Relaxed surfaces of AlFe5Mn2 (R-3m)

Miller indices refer to the conventional cell with roughly a = 4.1 Å, c = 20.1 Å. A slab's termination, or an adsorbate's site, needn't be the most stable one. Unless it was free, the lattice is the bulk crystal's, which may come from another functional.

A (11-20) slab with O added as an adsorbate (5 Al, 25 Fe, 10 Mn and 1 O atoms, net moment 70.7 μB), relaxed in RPBE with the first 24 atoms held:
41
Lattice="7.0159 0 0 2.3386 6.6775 0 0 0 22.3813" pbc="T T F"
Al 0 0 5.849
Fe 4.702 0.968 5.81
Fe 4.653 5.71 5.81
Mn 2.289 1.577 5.869
Fe 6.977 2.566 5.917
Fe 2.378 4.111 5.917
Mn 7.065 5.1 5.869
Fe 4.677 3.339 5.998
Al 3.508 0 7.874
Fe 1.157 0.923 7.925
Mn 5.835 1.582 7.91
Fe 3.502 2.545 7.935
Fe 1.169 3.339 7.923
Fe 5.853 4.132 7.935
Mn 3.52 5.096 7.91
Fe 8.197 5.754 7.925
Al 0 0 9.941
Fe 4.663 0.926 9.941
Mn 2.324 1.583 9.941
Fe 7 2.549 9.941
Fe 4.677 3.339 9.941
Fe 2.355 4.129 9.941
Mn 7.03 5.095 9.941
Fe 4.692 5.751 9.941
Fe 5.837 4.129 11.942
Fe 1.184 0.957 12.041
Mn 5.801 1.59 11.978
Fe 3.469 2.542 12.003
Fe 8.168 3.363 11.954
Mn 3.531 5.124 11.983
Fe 8.2 5.753 11.95
Al 5.859 6.669 11.971
Fe 6.935 2.538 13.904
Fe 4.679 3.436 13.928
Fe 2.366 4.191 13.909
Al 6.916 0.019 14.032
Mn 7.025 5.063 14.015
Fe 4.625 0.988 14.125
Fe 4.612 5.907 14.122
Mn 2.247 1.78 14.155
O 3.136 0.546 15.226

A (11-20) slab with O added as an adsorbate (5 Al, 25 Fe, 10 Mn and 1 O atoms, net moment 71.1 μB), relaxed in RPBE with the first 24 atoms held:
41
Lattice="7.0159 0 0 2.3386 6.6775 0 0 0 22.3813" pbc="T T F"
Al 0 0 5.849
Fe 4.702 0.968 5.81
Fe 4.653 5.71 5.81
Mn 2.289 1.577 5.869
Fe 6.977 2.566 5.917
Fe 2.378 4.111 5.917
Mn 7.065 5.1 5.869
Fe 4.677 3.339 5.998
Al 3.508 0 7.874
Fe 1.157 0.923 7.925
Mn 5.835 1.582 7.91
Fe 3.502 2.545 7.935
Fe 1.169 3.339 7.923
Fe 5.853 4.132 7.935
Mn 3.52 5.096 7.91
Fe 8.197 5.754 7.925
Al 0 0 9.941
Fe 4.663 0.926 9.941
Mn 2.324 1.583 9.941
Fe 7 2.549 9.941
Fe 4.677 3.339 9.941
Fe 2.355 4.129 9.941
Mn 7.03 5.095 9.941
Fe 4.692 5.751 9.941
Fe 1.165 0.923 11.944
Fe 3.515 2.54 11.941
Fe 1.186 3.318 11.95
Al 3.497 0.006 11.974
Mn 5.854 1.589 11.985
Fe 5.873 4.124 11.984
Mn 3.513 5.072 11.99
Fe 8.166 5.745 12.032
Fe 4.637 3.289 13.906
Al 0.082 0.019 14.019
Fe 4.759 0.865 14.03
Mn 2.365 1.564 14.034
Fe 2.35 4.173 14.043
Fe 4.705 5.698 14.036
Fe 6.972 2.528 14.051
Mn 7.002 5.05 14.105
O 7.859 3.792 15.165

A (11-20) slab (5 Al, 25 Fe and 10 Mn atoms, net moment 76 μB), relaxed in RPBE with the first 24 atoms held:
40
Lattice="7.0159 0 0 2.3386 6.6775 0 0 0 22.3813" pbc="T T F"
Al 0 0 5.849
Fe 4.702 0.968 5.81
Fe 4.653 5.71 5.81
Mn 2.289 1.577 5.869
Fe 6.977 2.566 5.917
Fe 2.378 4.111 5.917
Mn 7.065 5.1 5.869
Fe 4.677 3.339 5.998
Al 3.508 0 7.874
Fe 1.157 0.923 7.925
Mn 5.835 1.582 7.91
Fe 3.502 2.545 7.935
Fe 1.169 3.339 7.923
Fe 5.853 4.132 7.935
Mn 3.52 5.096 7.91
Fe 8.197 5.754 7.925
Al 0 0 9.941
Fe 4.663 0.926 9.941
Mn 2.324 1.583 9.941
Fe 7 2.549 9.941
Fe 4.677 3.339 9.941
Fe 2.355 4.129 9.941
Mn 7.03 5.095 9.941
Fe 4.692 5.751 9.941
Fe 3.497 2.548 11.95
Fe 5.852 4.135 11.949
Al 3.505 0.003 12.008
Fe 1.154 0.923 11.959
Mn 5.831 1.584 11.97
Fe 8.183 3.341 11.958
Mn 3.519 5.097 11.969
Fe 8.195 5.759 11.958
Fe 4.673 3.343 13.881
Al 7.011 0.004 14.034
Mn 2.28 1.578 14.017
Fe 6.971 2.571 13.964
Fe 2.375 4.114 13.964
Mn 7.064 5.107 14.016
Fe 4.698 0.976 14.071
Fe 4.646 5.71 14.068
